Relaxed point defects in MgCd2S3 (Cmc21)

Each is one defect in a periodic cell, named by the atoms that it adds and removes. Nearby atoms may have rearranged, and its site needn't be the most stable one. Unless it was free, the lattice is the bulk crystal's, which may come from another functional.

One S vacancy (Cd16Mg8S23, charge +2), relaxed in r2SCAN+rVV10:
47
Lattice="0 7.0953 -6.6477 0 7.0953 6.6477 12.2857 0 0" pbc="T T T"
Cd 4.158 5.865 -3.337
Cd 8.171 5.909 -3.345
Mg 12.257 5.913 -3.346
Mg 6.155 9.495 -3.288
Cd 10.224 9.482 -3.261
S 1.985 4.746 -2.62
S 10.29 4.758 -2.574
Cd 2.029 9.427 -2.631
S 6.162 4.637 -2.462
S 4.192 8.265 -2.536
S 8.12 8.303 -2.549
S 12.227 8.153 -2.405
Cd 4.626 0.936 -0.209
Mg 11.819 0.902 -0.215
Cd 2.03 5.298 -0.217
Mg 6.173 4.723 -0.055
Cd 10.198 4.766 -0.068
Cd 8.173 8.241 -0.022
Cd 4.226 8.295 0.039
Mg 12.203 8.269 0.045
Mg 6.185 11.776 0.007
Cd 10.2 11.806 0.021
Cd 2.018 11.857 -0.039
Cd 8.198 1.267 0.068
S 1.999 9.402 0.684
S 10.34 2.398 0.836
S 4.191 5.864 0.78
S 8.116 5.866 0.809
S 10.253 9.427 0.793
S 4.156 12.926 0.774
S 8.117 13.028 0.77
S 6.135 2.496 0.922
S 12.235 5.979 0.877
S 6.201 9.539 0.897
S 0.002 13.058 0.878
Cd 2.026 9.434 3.242
Cd 4.161 5.869 3.316
Cd 8.174 5.911 3.345
Mg 12.263 5.907 3.3
Mg 6.187 9.478 3.31
Cd 10.196 9.454 3.311
S 4.152 8.314 4.034
S 1.994 4.791 4.055
S 10.303 4.785 4.133
S 0.004 8.204 4.128
S 6.152 4.655 4.229
S 8.122 8.303 4.175

One S vacancy (Cd16Mg8S23, charge -2), relaxed in r2SCAN+rVV10:
47
Lattice="0 7.0953 -6.6477 0 7.0953 6.6477 12.2857 0 0" pbc="T T T"
Cd 2.326 9.308 -3.771
Cd 4.157 5.935 -3.366
Mg 0.079 6.013 -3.424
Cd 8.175 5.891 -3.3
Cd 10.35 9.446 -3.344
Mg 6.187 9.481 -3.307
S 2.024 4.833 -2.644
S 10.366 4.799 -2.604
S 0.157 8.284 -2.548
S 8.207 8.328 -2.533
S 6.163 4.642 -2.391
S 4.343 8.252 -2.352
Mg 0.125 1.482 -0.105
Cd 1.508 3.957 -0.113
Mg 0.074 8.284 -0.092
Cd 8.104 1.194 0.001
Cd 10.282 4.768 -0.017
Cd 8.163 8.348 0.031
Cd 2.085 11.841 -0.041
Mg 6.133 11.78 0.016
Cd 10.355 11.959 -0.023
Mg 6.031 4.73 0.069
Cd 4.118 8.086 0.141
Cd 3.639 1.459 0.579
S 10.25 2.333 0.749
S 8.093 5.898 0.747
S 10.353 9.498 0.698
S 4.197 13.021 0.732
S 3.937 5.673 0.834
S 12.27 6.055 0.832
S 2.028 9.433 0.791
S 8.146 12.953 0.784
S 0.093 13.292 0.769
S 6.117 2.444 0.906
S 6.116 9.523 0.993
Mg 0.057 5.884 3.243
Cd 8.164 5.906 3.302
Cd 2.068 9.486 3.35
Cd 10.297 9.461 3.262
Cd 4.032 5.948 3.368
Mg 6.045 9.436 3.454
S 1.97 4.592 4.047
S 10.311 4.785 4.069
S 0.002 8.155 4.12
S 8.144 8.329 4.084
S 6.144 4.668 4.22
S 4.081 8.306 4.381

One S vacancy (Cd16Mg8S23, charge +1, atomic moments summing to 0.3 μB), relaxed in r2SCAN+rVV10:
47
Lattice="0 7.0953 -6.6477 0 7.0953 6.6477 12.2857 0 0" pbc="T T T"
Mg 0.006 5.898 -3.329
Cd 4.114 5.851 -3.339
Cd 8.169 5.913 -3.33
Mg 6.16 9.504 -3.325
Cd 10.231 9.478 -3.316
Cd 2.057 9.443 -2.845
S 1.985 4.71 -2.552
S 10.297 4.764 -2.564
S 4.206 8.268 -2.551
S 12.252 8.172 -2.464
S 8.126 8.319 -2.543
S 6.15 4.655 -2.443
Mg 12.128 1.088 -0.119
Cd 8.168 1.207 0.015
Cd 4.075 1.316 -0.026
Cd 2.091 4.564 -0.009
Mg 6.171 4.726 -0.013
Cd 10.244 4.777 -0.029
Cd 4.173 8.238 0.023
Mg 12.273 8.187 -0.007
Cd 8.164 8.323 0.001
Cd 10.256 11.83 0.01
Cd 2.048 11.872 -0.009
Mg 6.122 11.85 0.015
S 1.994 9.415 0.66
S 10.323 2.364 0.782
S 4.149 5.82 0.781
S 0.074 5.894 0.84
S 8.135 5.907 0.786
S 10.327 9.413 0.769
S 8.132 12.985 0.778
S 4.128 13.083 0.765
S 6.129 2.466 0.887
S 6.133 9.572 0.891
S 0.024 13.111 0.88
Cd 2.032 9.437 3.204
Cd 4.158 5.905 3.323
Cd 8.166 5.911 3.33
Mg 12.266 5.915 3.272
Mg 6.146 9.488 3.324
Cd 10.229 9.453 3.307
S 1.992 4.8 4.074
S 10.304 4.78 4.112
S 0.017 8.199 4.144
S 4.131 8.33 4.088
S 8.12 8.318 4.12
S 6.148 4.657 4.231

One S vacancy (Cd16Mg8S23, charge -1, atomic moments summing to 0.5 μB), relaxed in r2SCAN+rVV10:
47
Lattice="0 7.0953 -6.6477 0 7.0953 6.6477 12.2857 0 0" pbc="T T T"
Cd 2.264 9.37 -3.819
Mg 0.071 5.966 -3.374
Cd 4.101 5.889 -3.336
Cd 8.166 5.91 -3.306
Cd 10.339 9.443 -3.325
Mg 6.17 9.489 -3.312
S 10.341 4.793 -2.587
S 0.168 8.267 -2.574
S 1.995 4.754 -2.521
S 4.243 8.278 -2.475
S 8.182 8.339 -2.529
S 6.146 4.656 -2.406
Mg 0.099 1.362 -0.058
Mg 0.082 8.225 -0.111
Cd 2.071 11.823 -0.072
Cd 8.126 1.205 0.007
Cd 10.264 4.787 -0.012
Cd 4.102 8.143 0.042
Cd 8.153 8.362 0.038
Mg 6.095 11.833 0.032
Cd 10.331 11.904 -0.003
Cd 1.847 4.097 0.072
Mg 6.071 4.726 0.051
Cd 3.66 1.488 0.41
S 10.372 9.441 0.716
S 10.3 2.348 0.757
S 3.978 5.718 0.807
S 8.1 5.91 0.771
S 0.057 5.962 0.825
S 2.012 9.422 0.766
S 8.14 12.962 0.783
S 4.127 13.073 0.757
S 0.087 13.224 0.813
S 6.093 2.439 0.895
S 6.081 9.541 0.956
Mg 0.042 5.901 3.263
Cd 8.16 5.905 3.332
Cd 2.074 9.46 3.301
Cd 10.291 9.458 3.282
Cd 4.054 5.952 3.363
Mg 6.059 9.454 3.422
S 1.978 4.615 4.018
S 10.314 4.781 4.086
S 8.136 8.337 4.092
S 6.124 4.672 4.232
S 0.025 8.177 4.168
S 4.091 8.317 4.358

One interstitial S atom (Cd16Mg8S25, charge -2), loosely relaxed in r2SCAN+rVV10:
49
Lattice="0 7.0953 -6.6477 0 7.0953 6.6477 12.2857 0 0" pbc="T T T"
S 12.284 6.157 -5.628
Cd 1.984 9.507 -3.531
Cd 10.302 9.509 -3.529
Mg 6.143 9.385 -3.304
Cd 4.067 5.882 -3.233
Cd 8.217 5.884 -3.233
Mg 12.284 5.956 -3.189
S 4.096 8.314 -2.539
S 8.19 8.315 -2.535
S 6.142 4.616 -2.434
S 1.956 4.723 -2.431
S 10.327 4.723 -2.432
S -0.001 8.246 -2.426
Cd 4.39 0.962 -0.168
Cd 7.903 0.97 -0.171
Mg 12.284 8.697 -0.061
Mg 6.143 4.679 0.004
Cd 3.972 8.264 0.007
Cd 8.312 8.26 0.01
Mg 6.144 11.636 -0.043
Cd 2.018 12.056 0.083
Cd 10.264 12.059 0.08
Mg 0.004 1.448 0.215
Cd 1.828 4.699 0.174
Cd 10.461 4.698 0.174
S 2.373 2.08 0.561
S 9.921 2.081 0.565
S 4.107 5.828 0.727
S 8.181 5.825 0.728
S 12.284 6.547 0.814
S 6.142 9.386 0.785
S 6.144 2.437 0.916
S 2.03 9.635 0.883
S 10.253 9.638 0.88
S 4.282 12.857 0.868
S 8.002 12.866 0.868
S 0.004 3.619 1.748
Mg 0.001 5.778 3.153
Mg 6.142 9.494 3.201
Cd 4.113 5.84 3.264
Cd 8.17 5.842 3.265
Cd 10.339 9.38 3.447
Cd 1.951 9.379 3.453
S 4.215 8.27 3.959
S 8.074 8.273 3.956
S 6.142 4.591 4.173
S 2.046 4.804 4.223
S 10.239 4.807 4.22
S -0.001 8.076 4.353

One interstitial S atom (Cd16Mg8S25, charge -1, atomic moments summing to 0.7 μB), loosely relaxed in r2SCAN+rVV10:
49
Lattice="0 7.0953 -6.6477 0 7.0953 6.6477 12.2857 0 0" pbc="T T T"
S 12.283 6.138 -5.676
Cd 2.028 9.444 -3.428
Cd 10.269 9.444 -3.437
Cd 4.083 5.874 -3.257
Cd 8.204 5.876 -3.261
Mg 6.145 9.419 -3.279
Mg 12.284 5.939 -3.242
S 1.959 4.724 -2.477
S 10.325 4.721 -2.48
S 4.133 8.292 -2.515
S 8.158 8.294 -2.518
S 6.144 4.622 -2.431
S 0.002 8.209 -2.415
Cd 4.384 1.038 -0.127
Cd 7.904 1.045 -0.127
Mg 6.141 4.719 0.001
Cd 4.02 8.285 0.028
Cd 8.263 8.282 0.025
Mg 12.28 8.615 -0.043
Mg 6.143 11.701 -0.011
Cd 2.008 12.001 0.049
Cd 10.274 12.003 0.038
Cd 10.402 4.748 0.094
Cd 1.88 4.762 0.095
Mg 12.281 1.389 0.153
S 2.345 2.191 0.628
S 9.938 2.195 0.629
S 8.165 5.856 0.75
S 4.12 5.858 0.753
S 12.274 6.43 0.815
S 6.142 9.449 0.83
S 4.234 12.913 0.84
S 8.051 12.917 0.836
S 6.139 2.482 0.94
S 2.016 9.592 0.863
S 10.262 9.598 0.858
S 0.025 3.437 1.66
Mg 0.009 5.754 3.167
Mg 6.142 9.486 3.247
Cd 4.125 5.854 3.29
Cd 8.166 5.852 3.286
Cd 1.948 9.382 3.424
Cd 10.333 9.38 3.418
S 4.192 8.281 4.01
S 8.091 8.277 4.007
S 6.145 4.613 4.206
S 2.037 4.766 4.173
S 10.262 4.764 4.16
S 12.283 8.069 4.324

One interstitial Mg atom (Cd16Mg9S24, charge +2), relaxed in r2SCAN+rVV10:
49
Lattice="0 7.0953 -6.6477 0 7.0953 6.6477 12.2857 0 0" pbc="T T T"
Cd 4.17 5.798 -3.393
Cd 8.116 5.796 -3.394
Mg 0.001 5.951 -3.427
Mg 6.146 9.501 -3.345
Cd 2.286 9.248 -3.155
Cd 10.002 9.232 -3.157
S 1.977 4.81 -2.603
S 10.309 4.808 -2.606
S 4.327 8.165 -2.467
S 7.961 8.162 -2.466
S 0.001 8.253 -2.524
S 6.143 4.56 -2.432
Cd 2.137 4.784 -0.113
Cd 10.151 4.784 -0.116
Cd 2.01 11.758 -0.077
Cd 10.278 11.756 -0.083
Mg 0 1.121 -0.021
Cd 4.104 1.18 0.021
Cd 8.181 1.176 0.018
Mg 6.142 4.679 -0.011
Mg 0 8.178 -0.041
Mg 6.143 11.803 -0.001
Cd 4.184 8.259 0.083
Cd 8.102 8.256 0.083
S 1.979 9.353 0.711
S 10.306 9.352 0.707
S 4.106 12.95 0.719
S 8.182 12.946 0.719
S 4.186 5.847 0.819
S 8.101 5.844 0.818
S 0 13.044 0.785
S 1.887 2.403 0.91
S 6.144 2.411 0.878
S 10.396 2.401 0.908
S 0 5.852 0.952
S 6.144 9.565 0.957
Mg 12.28 3.585 2.207
Cd 2.087 9.509 3.244
Cd 10.201 9.508 3.241
Cd 8.206 5.848 3.349
Cd 4.081 5.85 3.351
Mg 12.283 6.223 3.438
Mg 6.143 9.381 3.384
S 1.846 4.669 3.97
S 10.439 4.661 3.964
S 4.098 8.265 4.137
S 8.189 8.264 4.134
S 6.144 4.644 4.215
S 0.001 8.424 4.232

S in place of one Mg atom (Cd16Mg7S25, charge -2), relaxed in r2SCAN+rVV10:
48
Lattice="0 7.0953 -6.6477 0 7.0953 6.6477 12.2857 0 0" pbc="T T T"
S 11.619 6.805 -5.694
Cd 2.005 9.471 -3.481
Cd 8.202 5.954 -3.359
Mg 12.224 6.076 -3.373
Mg 6.155 9.523 -3.385
Cd 10.307 9.483 -3.402
Cd 4.081 5.927 -3.35
S 4.17 8.367 -2.61
S 8.131 8.372 -2.576
S 6.144 4.701 -2.478
S 10.283 4.834 -2.517
S 1.972 4.896 -2.476
S 0.028 8.312 -2.354
Cd 2.316 11.724 -0.194
Cd 4.17 8.215 -0.079
Mg 6.1 11.819 -0.051
Cd 10.116 11.963 -0.051
Cd 4.007 1.334 -0.016
Cd 8.254 1.284 0.005
Mg 6.168 4.706 -0.04
Cd 10.297 4.727 0.032
Cd 8.144 8.277 -0.034
Cd 1.995 4.684 0.062
Mg 12.266 8.373 0.071
S 1.849 2.292 0.699
S 4.193 5.846 0.747
S 10.183 9.473 0.744
S 4.203 13.068 0.745
S 10.345 2.366 0.761
S 6.138 2.459 0.84
S 8.119 5.887 0.77
S 2.109 9.326 0.774
S 7.974 13.046 0.764
S 12.284 6.067 0.888
S 6.122 9.561 0.852
S 0.249 11.944 1.133
Cd 4.141 6.012 3.278
Cd 8.207 5.973 3.317
Mg 0.012 6.101 3.333
Mg 6.154 9.52 3.298
Cd 10.358 9.503 3.303
Cd 1.938 9.568 3.333
S 2.02 4.817 3.981
S 10.331 4.823 4.08
S 4.151 8.406 4.073
S 8.144 8.382 4.083
S 6.15 4.695 4.163
S 0.016 8.298 4.241

S in place of one Mg atom (Cd16Mg7S25, charge +3, atomic moments summing to 0.7 μB), loosely relaxed in r2SCAN+rVV10:
48
Lattice="0 7.0953 -6.6477 0 7.0953 6.6477 12.2857 0 0" pbc="T T T"
S 0.016 6.31 -5.804
Cd 4.139 5.881 -3.278
Cd 8.124 5.903 -3.27
Mg 6.137 9.497 -3.29
Mg 0.003 5.978 -3.229
Cd 2.034 9.415 -3.086
Cd 10.274 9.413 -3.131
S 1.967 4.75 -2.594
S 10.305 4.77 -2.61
S 8.128 8.313 -2.555
S 4.169 8.288 -2.541
S 6.139 4.613 -2.445
S 0.002 8.187 -2.345
Cd 4.17 1.114 -0.056
Cd 7.895 1.059 -0.102
Cd 1.993 4.844 -0.096
Cd 10.284 4.896 -0.119
Cd 2.197 11.816 -0.09
Cd 10.099 11.825 -0.098
Mg 6.13 4.696 -0.034
Cd 4.109 8.239 0.01
Cd 8.169 8.256 0.001
Mg 6.14 11.751 0.016
Mg 12.278 8.288 0.084
S 0.011 1.194 0.163
S 1.723 2.176 0.848
S 10.62 2.156 0.803
S 4.121 5.809 0.772
S 8.146 5.814 0.76
S 1.985 9.472 0.76
S 10.293 9.481 0.772
S 4.18 12.978 0.827
S 8.109 12.971 0.832
S 6.085 2.452 0.911
S 0 5.986 0.895
S 6.136 9.479 0.865
Mg 12.283 5.845 3.31
Cd 4.156 5.891 3.308
Cd 8.127 5.886 3.295
Cd 2.097 9.457 3.281
Mg 6.131 9.471 3.286
Cd 10.181 9.471 3.301
S 12.279 8.203 3.979
S 2.001 4.765 4.068
S 10.28 4.759 4.058
S 4.153 8.297 4.101
S 8.117 8.297 4.084
S 6.143 4.657 4.235

S in place of one Mg atom (Cd16Mg7S25, charge -1, atomic moments summing to 0.7 μB), loosely relaxed in r2SCAN+rVV10:
48
Lattice="0 7.0953 -6.6477 0 7.0953 6.6477 12.2857 0 0" pbc="T T T"
S 12.152 7.233 -5.723
Cd 2.007 9.489 -3.417
Mg 6.14 9.523 -3.372
Cd 10.275 9.495 -3.393
Cd 4.096 5.938 -3.337
Cd 8.18 5.937 -3.338
Mg 12.265 6.147 -3.35
S 1.954 4.886 -2.554
S 10.316 4.871 -2.556
S 4.158 8.364 -2.584
S 8.12 8.361 -2.576
S 6.138 4.691 -2.478
S 0.001 8.359 -2.312
Cd 2.252 11.686 -0.173
Cd 10.052 11.659 -0.145
Cd 4.019 1.267 -0.022
Cd 8.232 1.258 -0.01
Cd 1.988 4.7 -0.01
Mg 6.139 4.679 -0.037
Cd 10.287 4.729 -0.01
Cd 4.147 8.242 -0.049
Cd 8.117 8.242 -0.041
Mg 6.144 11.839 -0.029
Mg -0.001 8.289 0.098
S 1.897 2.317 0.741
S 4.163 5.847 0.736
S 6.125 2.423 0.846
S 10.329 2.355 0.761
S 8.108 5.851 0.751
S 10.215 9.343 0.818
S 2.062 9.369 0.802
S 6.132 9.566 0.848
S 4.171 13.016 0.753
S 8.125 13.005 0.754
S 0 6.004 0.893
S 0.017 12.251 0.983
Cd 4.131 5.992 3.276
Cd 8.161 5.982 3.293
Mg 0.004 6.09 3.334
Mg 6.142 9.515 3.292
Cd 1.944 9.529 3.364
Cd 10.341 9.506 3.386
S 2.002 4.828 4.009
S 10.296 4.835 4.036
S 4.148 8.389 4.074
S 8.13 8.382 4.085
S 6.14 4.696 4.18
S 0.01 8.28 4.251

S in place of one Cd atom (Cd15Mg8S25, charge +1, atomic moments summing to 0.7 μB), loosely relaxed in r2SCAN+rVV10:
48
Lattice="0 7.0953 -6.6477 0 7.0953 6.6477 12.2857 0 0" pbc="T T T"
S 1.805 9.82 -3.54
Mg 0.007 5.871 -3.365
Cd 4.114 5.887 -3.336
Cd 8.176 5.876 -3.291
Cd 10.213 9.399 -3.297
Mg 6.148 9.451 -3.308
S 1.991 4.713 -2.552
S 10.314 4.726 -2.554
S 4.156 8.288 -2.608
S 12.203 8.106 -2.459
S 8.1 8.278 -2.499
S 6.128 4.629 -2.449
Cd 2.015 4.979 -0.055
Cd 4.164 8.311 -0.102
Cd 8.182 1.181 0.004
Mg 6.163 4.722 -0.027
Cd 10.223 4.739 -0.024
Cd 8.163 8.298 0.043
Mg 12.23 8.264 -0.046
Cd 2.032 11.743 0.002
Mg 6.156 11.793 0.036
Cd 10.236 11.832 0.031
Cd 4.203 1.188 0.098
Mg 12.255 1.173 0.083
S 1.985 9.359 0.725
S 4.116 12.951 0.738
S 10.291 2.343 0.804
S 4.191 5.912 0.767
S 8.125 5.878 0.803
S 10.297 9.429 0.822
S 8.124 12.978 0.811
S 0.051 13.064 0.831
S 6.177 2.475 0.905
S 12.231 6.016 0.888
S 6.123 9.535 0.925
S 2.008 2.53 0.987
Cd 8.197 5.866 3.342
Cd 4.315 5.969 3.28
Mg 12.19 5.965 3.3
Cd 2.016 9.419 3.258
Cd 10.264 9.401 3.367
Mg 6.12 9.451 3.358
S 2.028 4.705 3.864
S 10.314 4.72 4.134
S 8.116 8.279 4.115
S 6.17 4.617 4.247
S 4.103 8.305 4.198
S 0.052 8.179 4.291

Mg in place of one S atom (Cd16Mg9S23, charge +2), relaxed in r2SCAN+rVV10:
48
Lattice="0 7.0953 -6.6477 0 7.0953 6.6477 12.2857 0 0" pbc="T T T"
Cd 4.05 5.916 -3.499
Cd 8.179 5.815 -3.401
Mg 12.256 5.811 -3.403
Cd 10.24 9.483 -3.396
Mg 6.387 9.37 -3.275
S 4.179 8.391 -2.676
S 1.985 4.747 -2.59
S 10.28 4.659 -2.61
S 6.072 4.747 -2.489
S 8.252 8.195 -2.505
S 12.085 8.033 -2.426
Cd 1.856 9.295 -2.331
Mg 12.021 1.003 -0.216
Cd 2.061 4.113 -0.059
Mg 6.178 4.743 -0.057
Cd 10.257 4.736 -0.073
Cd 2.089 11.908 -0.09
Mg 6.012 11.888 -0.078
Cd 8.03 1.176 0.007
Cd 3.504 1.601 0.036
Mg 12.188 8.021 0.033
Cd 4.187 8.184 -0.023
Cd 8.155 8.299 0.045
Cd 10.211 11.759 -0.021
S 1.961 9.38 0.504
S 4.076 13.262 0.613
S 10.229 2.297 0.71
S 8.066 12.939 0.704
S 0.156 5.714 0.767
S 4.099 5.747 0.834
S 8.146 5.869 0.773
S 10.316 9.363 0.794
S 6.083 9.591 0.825
S 0.006 13.04 0.792
S 5.945 2.496 0.951
Mg 3.96 3.55 2.286
Cd 1.935 9.517 3.094
Mg 0.036 5.797 3.183
Cd 8.138 5.872 3.31
Cd 10.173 9.337 3.328
Mg 6.112 9.584 3.279
Cd 4.222 6.297 3.385
S 2.157 4.674 3.891
S 0.035 8.103 4.047
S 6.005 4.6 4.095
S 10.304 4.762 4.076
S 7.997 8.282 4.112
S 4.055 8.579 4.134

Mg in place of one S atom (Cd16Mg9S23, charge +4), relaxed in r2SCAN+rVV10:
48
Lattice="0 7.0953 -6.6477 0 7.0953 6.6477 12.2857 0 0" pbc="T T T"
Mg 0.003 5.397 -3.712
Cd 2.516 9.544 -3.701
Cd 9.769 9.552 -3.705
Cd 4.244 5.832 -3.289
Cd 8.039 5.835 -3.289
Mg 6.143 9.359 -3.283
S 2.013 4.785 -2.652
S 10.273 4.782 -2.664
S 4.155 8.216 -2.483
S 8.134 8.218 -2.485
S 6.143 4.507 -2.361
Mg 0.004 10.639 -0.828
Mg 0.002 1.054 -0.278
Cd 4.223 1.287 -0.112
Cd 8.074 1.286 -0.115
Cd 2.046 4.686 -0.114
Cd 10.235 4.69 -0.126
Cd 8.186 8.236 0.049
Mg 6.145 11.728 -0.039
Mg 6.142 4.739 0.058
Cd 4.099 8.237 0.052
Cd 2.441 11.991 0.087
Cd 9.854 11.991 0.098
S 1.949 2.228 0.577
S 10.344 2.234 0.575
S 1.874 9.507 0.616
S 10.418 9.503 0.604
S 0.003 12.898 0.559
S 4.084 5.832 0.801
S 8.2 5.833 0.801
S 12.283 5.799 0.844
S 4.382 13.13 0.842
S 7.908 13.13 0.84
S 6.148 2.492 0.947
S 6.144 9.488 0.857
Mg 0.002 8.116 1.252
Mg 12.281 5.72 3.246
Cd 4.15 5.799 3.315
Cd 8.148 5.791 3.317
Mg 6.142 9.397 3.275
Cd 2.179 9.484 3.284
Cd 10.101 9.481 3.274
S 12.284 8.136 3.846
S 4.156 8.198 4.027
S 8.127 8.196 4.023
S 1.868 4.511 4.22
S 6.142 4.547 4.196
S 10.404 4.522 4.22

Mg in place of one S atom (Cd16Mg9S23, charge -2), relaxed in r2SCAN+rVV10:
48
Lattice="0 7.0953 -6.6477 0 7.0953 6.6477 12.2857 0 0" pbc="T T T"
S 0.031 6.203 -5.734
Cd 2.104 9.587 -3.532
Cd 10.312 9.465 -3.375
Cd 4.129 5.927 -3.276
Cd 8.181 5.895 -3.334
Mg 0.055 6.014 -3.312
Mg 6.091 9.416 -3.304
S 1.995 4.789 -2.578
S 8.164 8.324 -2.591
S 10.335 4.829 -2.522
S 0.065 8.293 -2.451
S 6.193 4.611 -2.429
S 4.202 8.253 -2.345
Cd 3.154 0.603 -0.493
Cd 8.059 1.23 0.035
Mg 0.39 1.476 0.045
Cd 1.066 4.193 -0.02
Mg 6.155 4.703 0.009
Cd 8.276 8.311 -0.049
Mg 12.265 8.376 -0.035
Mg 6.183 11.704 -0.038
Cd 10.328 12.024 0.016
Cd 10.232 4.705 0.051
Cd 4.121 8.076 0.163
Cd 2.03 11.823 0.228
S 10.277 2.264 0.743
S 3.959 5.514 0.669
S 8.097 5.911 0.783
S 2.003 9.37 0.805
S 6.213 9.45 0.842
S 10.31 9.592 0.77
S 8.104 12.982 0.766
S 5.981 2.442 0.897
Mg 3.455 2.958 0.853
S 4.279 12.803 0.852
S 12.046 6.233 0.997
Cd 4.041 5.693 3.201
Cd 8.167 5.919 3.336
Mg 6.194 9.461 3.27
Cd 10.296 9.502 3.331
Mg 12.281 6.012 3.394
Cd 2.056 9.459 3.364
S 4.237 8.165 3.726
S 10.294 4.781 4.119
S 8.166 8.333 4.121
S 6.157 4.614 4.179
S 1.924 4.898 4.34
S 12.267 8.269 4.258

Mg in place of one S atom (Cd16Mg9S23, charge -4), loosely relaxed in r2SCAN+rVV10:
48
Lattice="0 7.0953 -6.6477 0 7.0953 6.6477 12.2857 0 0" pbc="T T T"
S 12.202 6.279 -5.655
Cd 1.214 9.658 -3.578
Cd 10.211 9.427 -3.358
Mg 6.145 9.577 -3.402
Cd 8.18 5.823 -3.317
Mg 12.265 5.97 -3.265
Cd 4.189 5.985 -3.175
S 1.996 4.769 -2.794
S 4.055 8.49 -2.835
S 8.043 8.271 -2.585
S 6.195 4.474 -2.525
S 10.309 4.754 -2.445
S 11.897 8.036 -2.09
Cd 3.281 0.648 -0.602
Cd 4.119 8.553 -0.232
Mg 6.102 4.781 -0.096
Mg 6.248 11.803 -0.06
Cd 8.122 1.28 -0.011
Cd 1.849 4.298 -0.012
Cd 8.28 8.268 -0.037
Cd 10.35 11.976 0.039
Cd 10.494 4.765 0.127
S 4.145 6.106 0.113
Mg 12.245 8.33 0.236
Mg 0.578 1.659 0.353
Cd 1.981 11.998 0.37
S 8.189 5.848 0.708
S 10.326 2.322 0.772
S 6.063 2.504 0.8
S 1.985 9.487 0.791
S 6.255 9.54 0.796
S 8.161 13.043 0.787
S 10.264 9.573 0.908
S 4.334 12.816 0.898
S 0.006 6.148 1.189
Mg 3.483 2.421 1.467
Cd 3.789 5.027 2.603
Mg 6.058 9.297 3.223
Cd 8.153 5.877 3.263
Cd 2.173 9.377 3.354
Cd 10.328 9.432 3.468
Mg 0.018 6.044 3.602
S 4.178 7.856 3.626
S 10.27 4.761 4.148
S 8.135 8.29 4.067
S 6.167 4.687 4.184
S 0.071 8.333 4.445
S 1.818 4.789 4.48

Mg in place of one S atom (Cd16Mg9S23, charge +3, atomic moments summing to 0.4 μB), relaxed in r2SCAN+rVV10:
48
Lattice="0 7.0953 -6.6477 0 7.0953 6.6477 12.2857 0 0" pbc="T T T"
Cd 4.105 5.925 -3.505
Cd 8.192 5.793 -3.412
Mg 12.218 5.834 -3.424
Cd 10.229 9.49 -3.377
Mg 6.408 9.34 -3.201
S 1.991 4.781 -2.678
S 4.176 8.391 -2.683
S 10.284 4.636 -2.624
S 6.084 4.734 -2.492
S 8.275 8.157 -2.499
S 12.075 8.037 -2.421
Cd 1.844 9.284 -2.372
Mg 11.863 0.907 -0.249
Cd 2.082 4.685 -0.18
Cd 10.217 4.702 -0.111
Mg 6.201 4.75 -0.081
Mg 6.052 11.819 -0.092
Cd 2.045 11.869 -0.115
Cd 8.054 1.155 0.016
Cd 3.904 1.413 -0.009
Mg 12.145 8.071 0.033
Cd 4.176 8.226 -0.022
Cd 8.171 8.241 0.039
Cd 10.184 11.733 -0.012
S 1.944 9.361 0.519
S 4.093 13.134 0.605
S 10.209 2.299 0.735
S 8.054 12.929 0.702
S 0.049 5.774 0.804
S 8.147 5.838 0.789
S 10.278 9.364 0.812
S 6.114 9.547 0.813
S 12.276 13.003 0.784
S 4.154 5.771 0.879
S 5.998 2.526 1
Mg 4.062 3.594 2.388
Cd 1.864 9.515 3.1
Mg 0.006 5.797 3.218
Cd 8.133 5.865 3.312
Cd 10.133 9.316 3.331
Mg 6.134 9.585 3.254
Cd 4.174 6.325 3.48
S 2.146 4.672 3.865
S 5.976 4.593 4.077
S 10.282 4.759 4.094
S 0.005 8.1 4.057
S 7.969 8.26 4.13
S 4.034 8.643 4.111

Mg in place of one S atom (Cd16Mg9S23, charge -1, atomic moments summing to 0.5 μB), relaxed in r2SCAN+rVV10:
48
Lattice="0 7.0953 -6.6477 0 7.0953 6.6477 12.2857 0 0" pbc="T T T"
S 0.06 6.121 -5.698
Cd 1.926 9.772 -3.634
Cd 10.282 9.471 -3.362
Cd 8.153 5.901 -3.349
Mg 0.067 5.966 -3.261
Mg 6.126 9.432 -3.29
Cd 4.013 5.894 -3.235
S 4.06 8.345 -2.573
S 8.158 8.315 -2.568
S 6.142 4.638 -2.461
S 10.304 4.835 -2.528
S 0.085 8.303 -2.51
S 1.938 4.711 -2.352
Cd 3.138 0.561 -0.452
Mg 12.272 8.345 -0.079
Cd 8.154 1.206 -0.009
Mg 6.198 4.737 -0.03
Cd 10.21 4.719 0.026
Cd 4.087 8.101 -0.039
Cd 8.267 8.327 -0.023
Mg 6.154 11.709 -0.022
Cd 10.322 11.989 0.033
Mg 0.339 1.369 0.067
Cd 2.016 11.738 0.168
Cd 1.304 4.233 0.343
S 3.97 5.52 0.639
S 10.349 2.29 0.746
S 8.11 5.929 0.799
S 2.002 9.314 0.805
S 6.15 9.419 0.799
S 10.333 9.556 0.769
S 8.101 12.975 0.756
S 6.125 2.486 0.906
Mg 3.697 2.871 0.855
S 4.215 12.752 0.888
S 12.065 6.183 0.973
Cd 4.089 5.769 3.167
Mg 6.168 9.477 3.241
Cd 10.287 9.514 3.326
Cd 8.155 5.919 3.354
Mg 12.239 6.054 3.401
Cd 2.072 9.455 3.357
S 4.236 8.193 3.816
S 10.29 4.784 4.131
S 8.152 8.352 4.092
S 6.135 4.627 4.192
S 1.937 4.97 4.293
S 12.268 8.302 4.28
